Relaxed point defects in S7Lu2O6Th2Zn6 (P3m1)

Each is one defect in a periodic cell, named by the atoms that it adds and removes. Nearby atoms may have rearranged, and its site needn't be the most stable one. Unless it was free, the lattice is the bulk crystal's, which may come from another functional.

One O vacancy (Lu14O41S49Th14Zn42, net moment 1.3 μB), relaxed in r2SCAN:
160
Lattice="-9.6106 -3.3292 0 7.6885 -6.6584 0 0 0 31.8843" pbc="T T T"
S -1.8 -9.921 0.06
S -0.003 -6.798 0.06
S -5.885 -3.257 0.06
Lu -2.196 -7.607 1.37
Lu 2.199 -7.612 1.37
Lu -7.692 -4.757 1.37
Lu -0.047 -4.498 1.47
Lu -3.872 -4.369 1.47
Lu 3.844 -4.439 1.495
Lu -1.848 -1.121 1.47
O -5.792 -5.622 2.199
O -2.01 -5.516 2.19
O 1.998 -5.535 2.199
O 5.716 -5.49 2.199
O 0.016 -2.312 2.19
O -3.772 -2.159 2.19
O 1.784 -7.854 3.631
O -1.779 -7.845 3.631
O -7.694 -4.277 3.631
O -0.004 -4.482 3.766
O -3.88 -4.414 3.766
O 3.844 -4.439 3.837
O -1.883 -1.092 3.766
Th -1.922 -5.553 4.503
Th 1.917 -5.559 4.507
Th -5.773 -5.539 4.507
Th 5.778 -5.548 4.507
Th -3.849 -2.218 4.503
Th 0.004 -2.217 4.503
Th 0 -8.878 4.709
O -3.804 -6.664 5.438
O 3.819 -6.69 5.438
O -1.922 -3.329 5.445
O 1.907 -3.292 5.438
O -0.005 -6.664 5.516
O -9.603 -3.331 5.516
O -5.768 -3.322 5.516
O 0 -8.878 7.141
O -5.757 -5.557 7.116
O 5.755 -5.552 7.116
O -1.923 -5.544 7.13
O 1.925 -5.537 7.116
O -3.84 -2.221 7.13
O -0.004 -2.222 7.13
Th -3.841 -6.663 7.88
Th 3.839 -6.659 7.88
Th -0.001 -6.641 7.918
Th -5.751 -3.337 7.918
Th -1.922 -3.329 7.877
Th 1.924 -3.324 7.88
Th -0.014 -0.01 7.918
O -1.925 -7.77 8.807
O 1.922 -7.765 8.807
O -7.686 -4.441 8.807
O -3.84 -4.446 8.807
O 0.004 -4.432 8.807
O 3.844 -4.439 8.799
O -1.93 -1.11 8.807
O -3.844 -6.662 10.528
O -0.001 -6.652 10.529
O 3.841 -6.657 10.528
O -5.76 -3.331 10.529
O -1.922 -3.329 10.531
O 1.925 -3.327 10.528
O -0.004 -0.004 10.529
Lu -1.926 -7.768 10.945
Lu 1.924 -7.765 10.945
Lu -7.687 -4.442 10.945
Lu -3.837 -4.444 10.944
Lu 0.001 -4.43 10.944
Lu 3.844 -4.439 10.933
Lu -1.93 -1.113 10.944
S 0 -8.878 12.975
S -1.922 -5.554 12.977
S 5.764 -5.553 12.978
S -5.762 -5.548 12.978
S 1.92 -5.545 12.978
S -3.849 -2.217 12.977
S 0.004 -2.217 12.977
Zn -1.922 -9.986 13.929
Zn -3.843 -6.662 13.93
Zn 0.001 -6.659 13.929
Zn 3.841 -6.658 13.93
Zn -5.768 -3.33 13.929
Zn -1.922 -3.329 13.929
Zn 1.924 -3.326 13.93
S -3.844 -6.659 16.227
S 0 -6.659 16.226
S 3.844 -6.658 16.227
S -5.766 -3.329 16.226
S -1.922 -3.329 16.228
S 1.923 -3.329 16.227
S 0 0 16.226
Zn -1.922 -7.768 17.043
Zn 1.922 -7.768 17.043
Zn -7.688 -4.439 17.043
Zn -3.844 -4.439 17.043
Zn 0 -4.439 17.043
Zn 3.844 -4.439 17.045
Zn -1.922 -1.11 17.043
S -1.923 -7.768 19.356
S 1.923 -7.768 19.356
S -7.688 -4.44 19.356
S -3.845 -4.44 19.356
S 0.001 -4.439 19.356
S 3.844 -4.439 19.358
S -1.923 -1.109 19.356
Zn 0 -8.878 20.162
Zn -5.767 -5.549 20.168
Zn -1.921 -5.548 20.165
Zn 1.923 -5.549 20.168
Zn 5.766 -5.548 20.168
Zn -3.844 -2.221 20.165
Zn -0.001 -2.219 20.165
S 0 -8.878 22.476
S -5.766 -5.55 22.484
S -1.918 -5.547 22.48
S 1.923 -5.548 22.484
S 5.765 -5.548 22.484
S -3.845 -2.223 22.48
S -0.003 -2.217 22.48
Zn -1.921 -9.985 23.285
Zn -3.838 -6.656 23.287
Zn 0.002 -6.661 23.285
Zn 3.844 -6.665 23.287
Zn -5.769 -3.329 23.285
Zn -1.922 -3.329 23.29
Zn 1.917 -3.326 23.287
S -1.915 -9.982 25.6
S 0.002 -6.667 25.6
S 3.847 -6.672 25.602
S -3.834 -6.65 25.602
S -5.775 -3.326 25.6
S -1.922 -3.329 25.606
S 1.909 -3.325 25.602
Zn -1.917 -7.77 26.425
Zn 1.918 -7.772 26.425
Zn -0.007 -4.457 26.414
Zn -7.69 -4.433 26.425
Zn -3.856 -4.424 26.414
Zn 3.844 -4.439 26.366
Zn -1.903 -1.107 26.414
S -0.016 -4.479 28.732
S -3.87 -4.405 28.732
S 3.844 -4.439 28.672
S -1.88 -1.104 28.732
S -1.917 -7.77 28.751
S 1.918 -7.771 28.751
S -7.689 -4.434 28.751
Zn 3.863 -6.656 29.462
Zn -3.856 -6.643 29.462
Zn -1.922 -3.329 29.528
Zn 1.914 -3.347 29.462
Zn -1.902 -9.976 29.606
Zn 0.001 -6.682 29.606
Zn -5.787 -3.318 29.606
S 4.014 -6.601 31.748
S -3.979 -6.54 31.748
S 1.887 -3.505 31.748
S -1.922 -3.329 31.808
